Relaxed surfaces of SiAgLiMg (F-43m)

Miller indices refer to the conventional cell with roughly a = 6.2 Å. A slab's termination, or an adsorbate's site, needn't be the most stable one. Unless it was free, the lattice is the bulk crystal's, which may come from another functional.

A (111) slab (4 Ag, 4 Li, 4 Mg and 4 Si atoms), relaxed in r2SCAN+rVV10 with the first 6 atoms held:
16
Lattice="4.4701 0 0 -2.2351 3.8712 0 0 0 28.0869" pbc="T T F"
Ag 0 0 11.762
Si 0 2.581 12.675
Mg 2.235 1.29 13.587
Li 0 0 14.5
Ag 0 2.581 15.412
Si 2.235 1.29 16.325
Li 0 2.581 7.193
Ag 2.235 1.29 8.436
Si 0 0 8.67
Mg 0 2.581 9.897
Li 2.235 1.29 11.005
Mg 0 0 17.283
Li 0 2.581 18.152
Ag 2.235 1.29 19.065
Si 0 0 20.006
Mg 0 2.581 20.818

A (111) slab (8 Ag, 8 Li, 8 Mg and 8 Si atoms), relaxed in r2SCAN+rVV10 with the first 14 atoms held:
32
Lattice="4.4701 0 0 0 7.7425 0 0 0 28.9993" pbc="T T F"
Ag 0 0 11.762
Ag 2.235 3.871 11.762
Si 0 2.581 12.675
Si 2.235 6.452 12.675
Mg 2.235 1.29 13.587
Mg 0 5.162 13.587
Li 0 0 14.5
Li 2.235 3.871 14.5
Ag 0 2.581 15.412
Ag 2.235 6.452 15.412
Si 2.235 1.29 16.325
Si 0 5.162 16.325
Mg 0 0 17.237
Mg 2.235 3.871 17.237
Li 0 2.447 7.261
Ag 0 5.062 8.441
Ag 2.235 1.237 8.474
Si 2.235 3.76 8.717
Si 0 7.74 8.955
Mg 2.235 6.357 9.468
Mg 0 2.583 9.966
Li 2.235 1.105 10.962
Li 0 5.288 10.959
Li 2.235 6.416 18.017
Li 0 2.603 18.268
Ag 2.235 1.259 18.905
Ag 0 5.236 19.045
Si 2.235 3.858 19.936
Si 0 0.241 20.279
Mg 2.235 6.406 20.723
Mg 0 3.014 21.02
Li 2.235 1.376 21.533

A (311) slab (14 Ag, 14 Li, 14 Mg and 14 Si atoms), relaxed in r2SCAN+rVV10 with the first 22 atoms held:
56
Lattice="7.7425 0 0 2.5808 8.5596 0 0 0 27.7425" pbc="T T F"
Mg 7.742 2.334 11.489
Mg 9.033 6.614 11.489
Si 5.162 3.113 11.965
Si 6.452 7.392 11.965
Ag 2.581 3.891 12.442
Ag 3.871 8.171 12.442
Li 6.452 0.389 12.918
Li 7.742 4.669 12.918
Mg 3.871 1.167 13.395
Mg 5.162 5.447 13.395
Si 1.29 1.945 13.871
Si 2.581 6.225 13.871
Ag 6.452 2.724 14.348
Ag 7.742 7.003 14.348
Li 3.871 3.502 14.824
Li 5.162 7.781 14.824
Mg 0 0 15.301
Mg 1.29 4.28 15.301
Si 5.162 0.778 15.777
Si 6.452 5.058 15.777
Ag 2.581 1.556 16.254
Ag 3.871 5.836 16.254
Li 4.055 3.445 6.87
Mg 7.723 5.264 7.735
Mg 8.759 8.393 7.814
Mg 4.44 7.996 7.856
Si 3.906 1.208 8.246
Si 5.12 5.399 8.261
Ag 2.467 6.125 8.569
Ag 1.38 2.056 8.795
Li 6.299 2.782 8.847
Li 6.668 7.313 9.378
Mg 3.726 3.549 9.693
Si 0.073 0.043 10.046
Si 8.904 4.3 10.037
Ag 5.313 0.802 10.589
Ag 6.443 4.98 10.626
Li 4.21 6.383 10.597
Li 2.675 0.897 10.679
Li 7.731 2.357 16.726
Li 9.032 6.575 16.848
Mg 5.164 3.108 17.271
Mg 6.393 7.406 17.277
Si 2.59 3.913 17.665
Si 3.784 8.213 17.803
Ag 6.394 0.402 18.008
Ag 7.66 4.676 18.155
Mg 1.235 2.121 19.125
Mg 2.482 6.081 19.389
Li 4.252 1.011 19.558
Si 6.456 2.622 19.61
Ag 4.374 4.093 19.647
Si 7.763 7.047 19.569
Ag 5.164 6.965 19.657
Li 6.94 0.218 20.626
Li 6.805 4.943 20.814

A (110) slab (7 Ag, 7 Li, 7 Mg and 7 Si atoms), relaxed in r2SCAN+rVV10:
28
Lattice="4.4701 0 0 0 6.3217 0 0 0 27.8104" pbc="T T F"
Li 0 2.598 6.131
Si 0 0.006 7.144
Mg 2.235 4.756 7.093
Ag 2.235 1.52 7.346
Mg 0 1.723 9.208
Ag 0 4.803 9.448
Si 2.235 3.244 9.459
Li 2.235 6.313 9.466
Si 0 0.094 11.639
Li 0 3.162 11.594
Ag 2.235 1.633 11.68
Mg 2.235 4.807 11.697
Li 2.235 0.068 13.905
Mg 0 1.631 13.905
Si 2.235 3.211 13.905
Ag 0 4.796 13.905
Ag 2.235 1.633 16.131
Mg 2.235 4.807 16.113
Si 0 0.094 16.172
Li 0 3.162 16.216
Li 2.235 6.313 18.345
Si 2.235 3.244 18.351
Ag 0 4.803 18.362
Mg 0 1.723 18.603
Ag 2.235 1.52 20.464
Si 0 0.006 20.667
Mg 2.235 4.756 20.717
Li 0 2.598 21.679

A (331) slab (8 Ag, 8 Li, 8 Mg and 8 Si atoms), relaxed in r2SCAN+rVV10 with the first 12 atoms held:
32
Lattice="4.4701 0 0 2.2351 9.7424 0 0 0 25.6398" pbc="T T F"
Si 4.47 7.179 10.826
Mg 2.235 5.64 11.188
Li 4.47 4.102 11.551
Ag 2.235 2.564 11.913
Si 4.47 1.026 12.276
Mg 4.47 9.23 12.639
Li 2.235 7.691 13.001
Ag 4.47 6.153 13.364
Si 2.235 4.615 13.726
Mg 4.47 3.077 14.089
Li 2.235 1.538 14.451
Ag 0 0 14.814
Li 4.464 3.128 7.235
Si 4.463 0.003 7.935
Ag 2.227 1.406 7.944
Mg 4.463 8.244 8.091
Li 2.226 6.386 8.225
Si 2.228 3.725 9.103
Ag 4.462 5.162 9.144
Mg 4.464 2.047 9.746
Li 2.232 0.346 10.214
Ag 2.233 8.645 10.465
Si 4.472 8.228 15.104
Mg 2.236 6.821 15.675
Li 4.471 5.119 15.811
Ag 2.237 3.547 16.292
Si 4.473 2.006 16.654
Mg 2.237 0.44 17.112
Ag 4.472 7.135 17.555
Si 2.238 5.681 18.066
Mg 4.473 4.19 18.338
Li 2.237 8.374 18.553

A (221) slab (10 Ag, 10 Li, 10 Mg and 10 Si atoms), relaxed in r2SCAN+rVV10 with the first 16 atoms held:
40
Lattice="4.4701 0 0 0 13.4104 0 0 0 25.463" pbc="T T F"
Mg 2.235 5.96 10.888
Ag 0 12.665 10.888
Li 0 4.47 11.414
Si 2.235 11.175 11.414
Ag 2.235 2.98 11.941
Mg 0 9.685 11.941
Si 0 1.49 12.468
Li 2.235 8.195 12.468
Mg 2.235 0 12.995
Ag 0 6.705 12.995
Si 2.235 5.215 13.522
Li 0 11.92 13.522
Mg 0 3.725 14.049
Ag 2.235 10.43 14.049
Li 2.235 2.235 14.575
Si 0 8.94 14.575
Li 0 2.906 7.204
Ag 2.235 1.389 8.098
Si 0 0.011 8.229
Li 2.235 6.809 8.236
Mg 2.235 11.964 8.616
Si 2.235 3.846 8.913
Ag 0 5.165 9.007
Li 0 10.16 8.988
Mg 0 2.23 9.832
Ag 2.235 8.977 9.969
Si 0 7.542 10.061
Li 2.235 0.627 10.493
Ag 0 0.699 15.186
Mg 2.235 7.655 15.289
Li 0 5.988 15.555
Si 2.235 12.615 15.637
Ag 2.235 4.513 16.135
Mg 0 11.084 16.342
Si 0 3.021 16.696
Mg 2.235 1.524 17.139
Ag 0 8.159 17.147
Si 2.235 6.745 17.78
Li 2.235 9.46 18.093
Mg 0 5.314 18.196
